Relaxed surfaces of Fe3Sn (P63/mmc)

Miller indices refer to the conventional cell with roughly a = 5.5 Å, c = 4.4 Å. A slab's termination, or an adsorbate's site, needn't be the most stable one. Unless it was free, the lattice is the bulk crystal's, which may come from another functional.

A (10-10) slab (18 Fe and 6 Sn atoms, net moment 48.1 μB), relaxed in r2SCAN:
24
Lattice="4.351 0 0 0 5.484 0 0 0 26.9447" pbc="T T F"
Sn 3.263 0 7.012
Fe 3.263 2.742 7.47
Fe 1.088 1.485 8.002
Fe 1.088 3.999 8.002
Fe 3.263 1.444 9.467
Fe 3.263 4.04 9.467
Fe 1.088 2.742 10.121
Sn 1.088 0 10.311
Sn 3.263 2.742 11.881
Fe 3.263 0 12.065
Fe 1.088 1.248 12.751
Fe 1.088 4.236 12.751
Fe 3.263 1.248 14.194
Fe 3.263 4.236 14.194
Fe 1.088 0 14.88
Sn 1.088 2.742 15.064
Sn 3.263 0 16.634
Fe 3.263 2.742 16.824
Fe 1.088 1.444 17.477
Fe 1.088 4.04 17.477
Fe 3.263 1.485 18.942
Fe 3.263 3.999 18.942
Fe 1.088 2.742 19.474
Sn 1.088 0 19.933

A (0001) slab (18 Fe and 6 Sn atoms, net moment 48.9 μB), relaxed in r2SCAN:
24
Lattice="5.484 0 0 -2.742 4.7493 0 0 0 25.1574" pbc="T T F"
Sn 2.742 1.583 6.799
Fe 0 1.492 7.241
Fe -1.45 4.003 7.241
Fe 1.45 4.003 7.241
Fe 1.261 0.728 9.278
Fe 4.223 0.728 9.278
Fe 2.742 3.294 9.278
Sn 0 3.166 9.391
Fe 0 1.418 11.491
Sn 2.742 1.583 11.483
Fe -1.514 4.04 11.491
Fe 1.514 4.04 11.491
Fe 1.228 0.709 13.666
Fe 4.256 0.709 13.666
Sn 0 3.166 13.674
Fe 2.742 3.331 13.666
Sn 2.742 1.583 15.766
Fe 0 1.456 15.879
Fe -1.481 4.021 15.879
Fe 1.481 4.021 15.879
Fe 1.292 0.746 17.916
Fe 4.192 0.746 17.916
Fe 2.742 3.257 17.916
Sn 0 3.166 18.359

A (21-30) slab (36 Fe and 12 Sn atoms, net moment 96 μB), relaxed in r2SCAN:
48
Lattice="4.351 0 0 0 14.5093 0 0 0 25.9596" pbc="T T F"
Fe 3.263 11.016 7.417
Fe 1.088 9.738 7.759
Sn 3.263 13.661 7.789
Fe 1.088 12.026 8.426
Sn 1.088 7.32 8.874
Fe 3.263 9.048 8.934
Fe 3.263 1.466 9.122
Fe 1.088 0.137 9.305
Sn 3.263 4.12 9.427
Fe 3.263 11.411 9.729
Fe 1.088 2.521 10.056
Fe 1.088 9.983 10.091
Fe 3.263 6.685 10.578
Fe 3.263 14.083 10.588
Fe 1.088 5.313 10.796
Sn 1.088 12.506 11.077
Fe 3.263 1.979 11.44
Fe 1.088 7.657 11.635
Sn 3.263 9.352 11.605
Fe 1.088 0.64 11.685
Fe 3.263 4.768 12.123
Sn 1.088 3.17 12.657
Fe 3.263 11.842 12.722
Fe 1.088 10.54 12.93
Fe 3.263 7.078 13.03
Fe 1.088 5.776 13.238
Sn 3.263 14.448 13.303
Fe 1.088 12.851 13.836
Fe 3.263 2.469 14.274
Fe 3.263 9.961 14.325
Sn 1.088 8.266 14.355
Fe 1.088 1.13 14.519
Sn 3.263 5.113 14.882
Fe 3.263 12.306 15.163
Fe 1.088 3.535 15.371
Fe 1.088 10.933 15.382
Fe 3.263 0.588 15.904
Fe 3.263 7.636 15.868
Fe 1.088 6.207 16.231
Sn 1.088 13.498 16.533
Fe 3.263 2.972 16.654
Fe 1.088 1.643 16.837
Fe 1.088 8.57 17.026
Sn 3.263 10.299 17.086
Fe 3.263 5.592 17.533
Sn 1.088 3.958 18.17
Fe 3.263 7.88 18.2
Fe 1.088 6.603 18.543

A (11-20) slab (24 Fe and 8 Sn atoms, net moment 64.3 μB), relaxed in r2SCAN:
32
Lattice="4.351 0 0 0 9.4985 0 0 0 24.9845" pbc="T T F"
Fe 1.088 4.099 7.448
Fe 3.263 5.399 7.448
Sn 1.088 1.556 8.193
Sn 3.263 7.942 8.193
Fe 3.263 3.234 8.562
Fe 1.088 6.264 8.562
Fe 3.263 0.703 9.791
Fe 1.088 4.029 9.795
Fe 3.263 5.469 9.795
Fe 1.088 8.796 9.791
Fe 1.088 1.477 10.971
Fe 3.263 8.021 10.971
Sn 3.263 3.136 11.236
Sn 1.088 6.363 11.236
Fe 3.263 0.652 12.254
Fe 1.088 8.846 12.254
Fe 1.088 4.097 12.73
Fe 3.263 5.402 12.73
Sn 1.088 1.614 13.748
Sn 3.263 7.885 13.748
Fe 3.263 3.272 14.013
Fe 1.088 6.226 14.013
Fe 3.263 0.72 15.19
Fe 1.088 4.047 15.194
Fe 3.263 5.452 15.194
Fe 1.088 8.779 15.19
Fe 1.088 1.515 16.422
Fe 3.263 7.984 16.422
Sn 3.263 3.193 16.791
Sn 1.088 6.306 16.791
Fe 3.263 0.65 17.536
Fe 1.088 8.849 17.536
